Relaxed structures from a DFT study of Ni on Si's site at the 90° Shockley partial in Si (Fd-3m)

They can include metastable forms and reference structures, such as a clean host or a free molecule. Learned potentials proposed many of the starting structures, and made any amorphous part.

The defect in the dipole's cell (NiSi575, charge -2), relaxed in r2SCAN:
576
Lattice="18.8602 -18.9094 0.0129 21.0645 18.9094 -0.0214 0 0 15.3992" pbc="T T T"
Si 19.638 -16.152 0.019
Si 21.826 -15.352 0.019
Si 15.074 -12.992 0.014
Si 21.737 -12.994 0.013
Si 17.294 -12.2 0.015
Si 23.922 -12.166 0.011
Si 10.551 -9.868 0.014
Si 17.265 -9.834 0.012
Si 23.897 -9.825 0.008
Si 19.489 -9.051 0.011
Si 19.522 -6.69 0.011
Si 8.256 -5.888 0.01
Si 15.07 -5.894 0.005
Si 21.749 -5.902 0.009
Si 28.334 -5.944 0.016
Si 28.371 -3.609 0.032
Si 34.768 -3.605 -0.003
Si 15.169 -3.528 0.004
Si 21.857 -3.542 0.009
Si 3.671 -2.761 0.021
Si 17.444 -2.753 0.005
Si 24.091 -2.755 0.005
Si 17.746 -0.404 0.013
Si 1.073 0.394 0.034
Si 19.988 0.396 -0.002
Si 27.095 2.64 -0.008
Si 20.274 2.746 0.007
Si 34.02 2.728 0.018
Si 7.341 2.789 0.001
Si 13.748 2.896 0.016
Si 22.53 3.532 0.011
Si 15.958 3.609 0.007
Si 36.228 3.552 -0.004
Si 29.384 5.782 0.028
Si 16.017 5.946 0.01
Si 22.629 5.893 0.006
Si 31.616 6.642 0.001
Si 18.229 6.714 0.004
Si 24.878 6.659 0.013
Si 24.898 9.03 0.005
Si 11.641 9.066 -0.008
Si 18.244 9.061 0.006
Si 13.842 9.845 0.026
Si 20.455 9.849 0
Si 27.133 9.817 0.016
Si 20.413 12.206 -0.002
Si 27.101 12.194 0.002
Si 16 12.965 -0.007
Si 22.625 12.991 -0.004
Si 22.526 15.351 -0.005
Si 18.075 16.142 -0.006
Si 30.54 -2.752 0.132
Si 3.34 -0.401 0.083
Si 7.627 0.426 0.072
Si 29.416 3.374 0.101
Si 13.806 12.181 0.061
Si 13.351 0.613 0.263
Si 30.882 -0.43 0.633
Si 11.137 0.616 1.254
Si 33.158 -0.551 1.679
Si 11.718 -3.426 1.806
Si 10.582 2.868 1.76
Si 16.317 -16.144 1.941
Si 18.519 -15.348 1.944
Si 18.421 -12.991 1.938
Si 25.026 -12.961 1.923
Si 13.911 -12.231 1.938
Si 20.627 -12.202 1.937
Si 13.905 -9.848 1.929
Si 20.595 -9.847 1.933
Si 27.187 -9.817 1.907
Si 16.14 -9.051 1.939
Si 22.801 -9.05 1.934
Si 29.403 -9.088 1.927
Si 9.432 -9.048 1.942
Si 29.392 -6.768 1.935
Si 16.173 -6.678 1.941
Si 22.83 -6.704 1.933
Si 9.434 -6.643 1.93
Si 18.418 -5.901 1.937
Si 25.041 -5.925 1.926
Si 11.685 -5.825 1.869
Si 25.128 -3.583 1.928
Si 4.827 -3.54 1.949
Si 18.524 -3.538 1.94
Si 20.775 -2.751 1.931
Si 33.68 -2.833 1.92
Si 14.057 -2.7 1.908
Si 27.884 -0.536 1.925
Si 21.063 -0.4 1.914
Si 23.339 0.376 1.866
Si 37.685 0.402 1.918
Si 23.651 2.725 1.919
Si 4.075 2.759 1.934
Si 16.974 2.759 1.936
Si 32.755 3.438 1.925
Si 19.203 3.546 1.933
Si 25.957 3.452 1.92
Si 6.227 3.606 1.905
Si 12.715 3.732 1.921
Si 26.01 5.836 1.922
Si 32.75 5.829 1.919
Si 19.303 5.902 1.929
Si 12.737 6.039 1.93
Si 14.95 6.748 1.934
Si 21.53 6.692 1.928
Si 8.343 6.769 1.862
Si 28.273 9.006 1.936
Si 14.947 9.078 1.944
Si 21.556 9.053 1.926
Si 23.784 9.837 1.926
Si 17.147 9.859 1.929
Si 17.101 12.204 1.927
Si 23.752 12.203 1.924
Si 19.297 12.994 1.922
Si 25.976 13.002 1.926
Si 19.19 15.346 1.915
Si 21.381 16.142 1.916
Si 21.061 18.502 1.927
Si 31.565 -5.95 2.01
Si 27.33 -2.817 1.956
Si 7.052 -2.709 1.956
Si 14.533 -0.372 2.009
Si 4.474 0.411 2.002
Si 16.752 0.403 1.961
Si 30.55 2.448 2.013
Si 28.273 6.602 1.96
Si 31.501 -3.612 2.074
Si 6.788 -0.342 2.107
Ni 29.873 0.333 2.391
Si 11.235 -0.342 3.463
Si 26.604 0.295 3.732
Si 34.195 0.344 3.669
Si 9.471 3.684 3.695
Si 26.092 -9.064 3.84
Si 12.775 -9.032 3.846
Si 12.792 -6.633 3.825
Si 24.079 -2.762 3.847
Si 10.656 -2.649 3.753
Si 24.349 -0.412 3.808
Si 36.521 -0.408 3.781
Si 1.091 0.401 3.846
Si 33.984 2.716 3.82
Si 13.69 2.784 3.827
Si 22.543 3.529 3.84
Si 36.207 3.531 3.84
Si 22.641 5.894 3.845
Si 9.452 6.009 3.764
Si 31.607 6.626 3.848
Si 24.892 6.664 3.839
Si 18.233 9.044 3.848
Si 24.915 9.044 3.843
Si 20.404 12.196 3.846
Si 27.144 12.241 3.845
Si 22.614 12.981 3.845
Si 22.507 15.339 3.839
Si 18.076 16.155 3.832
Si 19.645 -16.148 3.869
Si 21.831 -15.345 3.87
Si 15.066 -13.01 3.858
Si 21.735 -12.993 3.862
Si 17.287 -12.214 3.862
Si 23.927 -12.194 3.857
Si 10.548 -9.881 3.862
Si 23.893 -9.851 3.856
Si 17.264 -9.848 3.859
Si 19.487 -9.061 3.858
Si 19.522 -6.7 3.857
Si 26.099 -6.736 3.852
Si 28.314 -6.021 3.861
Si 15.054 -5.869 3.863
Si 21.745 -5.906 3.856
Si 8.319 -5.808 3.863
Si 28.333 -3.713 3.867
Si 21.854 -3.551 3.853
Si 34.773 -3.58 3.86
Si 15.129 -3.491 3.869
Si 8.306 -3.392 3.854
Si 3.645 -2.77 3.863
Si 17.423 -2.74 3.866
Si 3.325 -0.409 3.87
Si 17.731 -0.391 3.921
Si 13.433 0.426 3.9
Si 20.005 0.394 3.87
Si 27.053 2.632 3.858
Si 20.286 2.747 3.853
Si 7.297 2.891 3.856
Si 29.404 3.317 3.9
Si 15.907 3.558 3.856
Si 29.374 5.75 3.9
Si 15.995 5.912 3.857
Si 18.211 6.692 3.851
Si 11.645 6.776 3.851
Si 11.637 9.096 3.858
Si 13.847 9.843 3.87
Si 20.444 9.838 3.85
Si 27.155 9.846 3.851
Si 13.817 12.172 3.893
Si 15.998 12.983 3.854
Si 30.43 -2.746 4.017
Si 7.703 0.6 4.123
Si 29.819 -0.471 4.501
Si 9.907 0.607 5.124
Si 27.684 -0.621 5.577
Si 10.449 2.851 5.627
Si 11.708 -3.435 5.739
Si 33.368 -0.417 5.718
Si 37.673 0.392 5.699
Si 25.916 3.492 5.749
Si 8.358 6.749 5.714
Si 21.084 18.509 5.741
Si 16.299 -16.155 5.786
Si 18.506 -15.36 5.794
Si 18.413 -13 5.79
Si 25.025 -12.946 5.795
Si 13.937 -12.208 5.782
Si 20.621 -12.211 5.789
Si 20.587 -9.855 5.786
Si 13.915 -9.832 5.769
Si 27.196 -9.828 5.759
Si 9.429 -9.054 5.786
Si 22.793 -9.063 5.78
Si 29.401 -9.062 5.795
Si 16.149 -9.048 5.781
Si 9.431 -6.652 5.785
Si 16.181 -6.68 5.778
Si 22.815 -6.719 5.782
Si 29.397 -6.741 5.802
Si 31.59 -5.967 5.834
Si 18.425 -5.904 5.78
Si 25.022 -5.947 5.777
Si 11.678 -5.833 5.763
Si 4.811 -3.557 5.779
Si 25.085 -3.615 5.78
Si 18.535 -3.544 5.779
Si 27.289 -2.899 5.777
Si 20.785 -2.751 5.777
Si 33.682 -2.777 5.782
Si 7.021 -2.712 5.77
Si 14.017 -2.694 5.818
Si 21.083 -0.401 5.784
Si 4.314 0.404 5.821
Si 16.595 0.41 5.844
Si 23.329 0.391 5.752
Si 23.629 2.741 5.771
Si 4.079 2.77 5.782
Si 16.962 2.753 5.783
Si 19.2 3.539 5.774
Si 32.852 3.502 5.782
Si 6.236 3.628 5.8
Si 12.663 3.585 5.753
Si 12.706 5.931 5.761
Si 19.301 5.899 5.775
Si 25.992 5.865 5.77
Si 32.783 5.875 5.769
Si 28.248 6.638 5.786
Si 14.916 6.707 5.78
Si 21.532 6.683 5.77
Si 14.93 9.05 5.791
Si 21.556 9.045 5.771
Si 28.261 9.028 5.781
Si 17.139 9.828 5.772
Si 23.784 9.825 5.769
Si 17.104 12.173 5.763
Si 23.746 12.191 5.766
Si 19.294 12.992 5.768
Si 25.968 12.987 5.767
Si 19.194 15.35 5.758
Si 21.387 16.145 5.763
Si 31.546 -3.638 5.863
Si 6.523 -0.377 5.882
Si 14.271 -0.333 5.946
Si 30.638 2.658 5.878
Si 31.177 0.349 6.203
Si 9.812 -0.374 7.311
Si 10.404 -2.683 7.596
Si 24.441 -0.409 7.648
Si 26.75 0.321 7.555
Si 34.493 0.366 7.602
Si 9.467 3.675 7.587
Si 9.444 5.998 7.64
Si 19.641 -16.151 7.718
Si 21.829 -15.351 7.719
Si 15.07 -12.999 7.712
Si 21.739 -12.993 7.713
Si 17.291 -12.204 7.716
Si 23.924 -12.163 7.712
Si 10.547 -9.871 7.714
Si 17.262 -9.838 7.712
Si 23.9 -9.821 7.708
Si 12.783 -9.055 7.696
Si 19.487 -9.053 7.711
Si 26.107 -9.038 7.685
Si 12.812 -6.668 7.674
Si 19.519 -6.691 7.711
Si 26.128 -6.699 7.699
Si 8.255 -5.887 7.708
Si 15.068 -5.896 7.704
Si 21.746 -5.902 7.708
Si 28.34 -5.93 7.723
Si 28.383 -3.586 7.731
Si 34.791 -3.623 7.678
Si 8.179 -3.513 7.697
Si 15.168 -3.529 7.703
Si 21.852 -3.542 7.709
Si 3.67 -2.762 7.718
Si 17.443 -2.754 7.704
Si 24.085 -2.755 7.7
Si 17.748 -0.404 7.711
Si 36.707 -0.407 7.664
Si 1.074 0.393 7.726
Si 19.991 0.397 7.69
Si 20.274 2.747 7.702
Si 27.03 2.682 7.667
Si 34.011 2.705 7.708
Si 7.342 2.789 7.7
Si 13.75 2.895 7.715
Si 29.342 3.423 7.73
Si 22.53 3.534 7.697
Si 36.221 3.545 7.704
Si 15.96 3.61 7.705
Si 29.361 5.819 7.715
Si 16.018 5.948 7.706
Si 22.628 5.894 7.7
Si 31.609 6.636 7.694
Si 11.649 6.741 7.682
Si 18.231 6.714 7.701
Si 24.877 6.66 7.697
Si 24.896 9.031 7.699
Si 11.644 9.063 7.689
Si 18.244 9.062 7.7
Si 13.846 9.839 7.719
Si 20.456 9.848 7.696
Si 27.131 9.819 7.707
Si 13.815 12.174 7.745
Si 20.413 12.205 7.693
Si 27.099 12.196 7.698
Si 16.012 12.951 7.686
Si 22.625 12.989 7.693
Si 22.524 15.35 7.69
Si 18.09 16.138 7.687
Si 30.594 -2.837 7.848
Si 3.34 -0.402 7.778
Si 7.626 0.425 7.771
Si 13.354 0.613 7.962
Si 31.141 -0.599 8.383
Si 11.138 0.616 8.953
Si 33.337 -0.6 9.385
Si 11.718 -3.424 9.505
Si 10.583 2.867 9.459
Si 16.325 -16.146 9.639
Si 18.525 -15.347 9.643
Si 18.424 -12.99 9.637
Si 25.026 -12.962 9.622
Si 13.895 -12.258 9.636
Si 20.63 -12.199 9.636
Si 13.892 -9.865 9.628
Si 20.598 -9.842 9.632
Si 27.188 -9.821 9.606
Si 16.131 -9.063 9.638
Si 29.406 -9.096 9.625
Si 9.43 -9.044 9.64
Si 22.806 -9.043 9.633
Si 29.399 -6.777 9.632
Si 16.166 -6.686 9.64
Si 22.834 -6.692 9.631
Si 9.432 -6.64 9.629
Si 18.412 -5.907 9.637
Si 25.049 -5.91 9.625
Si 11.685 -5.824 9.568
Si 25.138 -3.558 9.627
Si 4.824 -3.541 9.648
Si 18.517 -3.542 9.64
Si 33.741 -2.893 9.63
Si 20.768 -2.752 9.631
Si 14.057 -2.699 9.607
Si 21.046 -0.399 9.619
Si 27.601 -0.432 9.59
Si 23.316 0.387 9.573
Si 37.704 0.402 9.613
Si 23.63 2.736 9.62
Si 4.076 2.758 9.633
Si 16.977 2.76 9.636
Si 32.731 3.379 9.627
Si 19.208 3.546 9.633
Si 25.926 3.481 9.617
Si 6.228 3.605 9.604
Si 12.717 3.73 9.62
Si 32.72 5.795 9.618
Si 19.304 5.903 9.628
Si 25.994 5.858 9.622
Si 12.739 6.037 9.629
Si 14.952 6.747 9.632
Si 21.532 6.69 9.627
Si 8.344 6.766 9.561
Si 28.265 9.024 9.635
Si 14.95 9.076 9.642
Si 21.556 9.052 9.626
Si 23.784 9.833 9.625
Si 17.151 9.853 9.627
Si 17.108 12.196 9.625
Si 23.75 12.202 9.623
Si 19.302 12.99 9.621
Si 25.974 13.001 9.625
Si 19.198 15.341 9.614
Si 21.386 16.14 9.615
Si 21.075 18.501 9.624
Si 31.59 -6.004 9.716
Si 27.355 -2.79 9.657
Si 7.049 -2.71 9.655
Si 14.536 -0.371 9.709
Si 4.469 0.409 9.702
Si 16.756 0.405 9.661
Si 30.379 2.644 9.721
Si 28.255 6.627 9.654
Si 31.565 -3.681 9.778
Si 6.785 -0.343 9.806
Si 29.796 0.338 10.02
Si 11.236 -0.342 11.162
Si 34.264 0.339 11.388
Si 9.471 3.681 11.394
Si 26.089 -9.071 11.538
Si 12.775 -9.032 11.545
Si 26.092 -6.744 11.549
Si 12.791 -6.632 11.523
Si 24.075 -2.76 11.548
Si 10.656 -2.648 11.453
Si 24.303 -0.405 11.532
Si 36.566 -0.412 11.488
Si 26.525 0.358 11.495
Si 33.989 2.705 11.527
Si 13.691 2.784 11.527
Si 36.211 3.531 11.533
Si 9.453 6.006 11.463
Si 11.646 6.771 11.55
Si 24.913 9.046 11.549
Si 20.404 12.195 11.549
Si 27.142 12.244 11.547
Si 22.614 12.98 11.547
Si 22.507 15.338 11.542
Si 18.095 16.148 11.54
Si 19.648 -16.149 11.568
Si 21.833 -15.346 11.569
Si 15.066 -13.011 11.556
Si 21.735 -12.995 11.561
Si 17.288 -12.214 11.56
Si 23.927 -12.197 11.556
Si 10.547 -9.874 11.561
Si 23.891 -9.853 11.554
Si 17.263 -9.849 11.558
Si 19.487 -9.06 11.557
Si 19.521 -6.7 11.556
Si 28.306 -6.041 11.552
Si 15.053 -5.869 11.563
Si 21.745 -5.905 11.555
Si 8.318 -5.807 11.563
Si 28.324 -3.734 11.563
Si 34.802 -3.606 11.584
Si 15.127 -3.491 11.569
Si 21.849 -3.549 11.551
Si 8.305 -3.391 11.553
Si 3.645 -2.771 11.565
Si 17.421 -2.74 11.567
Si 3.323 -0.41 11.574
Si 17.73 -0.39 11.625
Si 1.088 0.399 11.553
Si 13.434 0.427 11.6
Si 20.005 0.396 11.581
Si 20.286 2.748 11.559
Si 26.996 2.69 11.58
Si 7.297 2.89 11.556
Si 22.543 3.531 11.555
Si 15.908 3.559 11.556
Si 29.356 5.82 11.61
Si 15.995 5.913 11.558
Si 22.638 5.897 11.551
Si 31.61 6.631 11.552
Si 18.213 6.692 11.553
Si 24.889 6.666 11.553
Si 18.234 9.044 11.551
Si 11.64 9.09 11.556
Si 13.854 9.826 11.577
Si 20.445 9.837 11.552
Si 27.153 9.85 11.557
Si 13.832 12.15 11.611
Si 16.012 12.962 11.562
Si 30.458 -2.868 11.712
Si 29.331 3.426 11.669
Si 7.701 0.599 11.823
Si 29.893 -0.618 12.211
Si 9.907 0.606 12.823
Si 27.701 -0.623 13.25
Si 10.448 2.85 13.327
Si 11.708 -3.434 13.438
Si 33.403 -0.419 13.413
Si 37.67 0.392 13.426
Si 8.358 6.746 13.412
Si 16.301 -16.153 13.484
Si 18.508 -15.359 13.489
Si 18.413 -12.999 13.488
Si 25.024 -12.948 13.495
Si 13.942 -12.205 13.481
Si 20.621 -12.21 13.487
Si 20.588 -9.854 13.485
Si 13.916 -9.83 13.469
Si 27.195 -9.831 13.458
Si 9.429 -9.051 13.489
Si 22.795 -9.062 13.479
Si 29.401 -9.067 13.49
Si 16.151 -9.046 13.48
Si 16.182 -6.679 13.477
Si 22.816 -6.716 13.481
Si 29.395 -6.748 13.498
Si 9.431 -6.649 13.484
Si 31.591 -5.978 13.541
Si 18.426 -5.903 13.48
Si 25.025 -5.946 13.474
Si 11.678 -5.832 13.462
Si 4.811 -3.557 13.481
Si 25.085 -3.61 13.477
Si 18.534 -3.544 13.479
Si 27.295 -2.908 13.471
Si 20.785 -2.75 13.481
Si 33.678 -2.783 13.481
Si 7.021 -2.712 13.47
Si 14.017 -2.694 13.518
Si 21.086 -0.401 13.498
Si 4.313 0.404 13.523
Si 16.593 0.41 13.546
Si 23.336 0.39 13.497
Si 23.63 2.741 13.49
Si 4.079 2.769 13.483
Si 16.961 2.753 13.485
Si 19.199 3.539 13.479
Si 25.917 3.492 13.513
Si 32.86 3.508 13.482
Si 6.236 3.627 13.499
Si 12.662 3.585 13.453
Si 12.706 5.931 13.462
Si 19.3 5.9 13.478
Si 25.991 5.866 13.489
Si 32.787 5.881 13.474
Si 28.246 6.643 13.523
Si 14.917 6.704 13.485
Si 21.531 6.683 13.476
Si 14.931 9.045 13.501
Si 21.555 9.045 13.475
Si 28.261 9.033 13.49
Si 17.14 9.826 13.479
Si 23.784 9.825 13.475
Si 17.106 12.17 13.48
Si 23.746 12.192 13.469
Si 19.295 12.991 13.473
Si 25.968 12.987 13.471
Si 19.196 15.35 13.472
Si 21.388 16.144 13.47
Si 21.081 18.508 13.453
Si 31.544 -3.652 13.608
Si 6.522 -0.377 13.583
Si 14.269 -0.332 13.646
Si 30.636 2.687 13.568
Si 31.224 0.38 13.824
Si 9.813 -0.374 15.01
Si 10.404 -2.683 15.296
Si 26.874 0.264 15.333
Si 34.439 0.374 15.344
Si 9.466 3.676 15.287
Si 9.443 5.999 15.341
Si 12.786 -9.051 15.396
Si 26.103 -9.043 15.383
Si 12.814 -6.666 15.373
Si 26.122 -6.706 15.398
Si 8.181 -3.514 15.398
Si 24.51 -0.418 15.363
Si 36.666 -0.405 15.381
Si 11.647 6.744 15.382
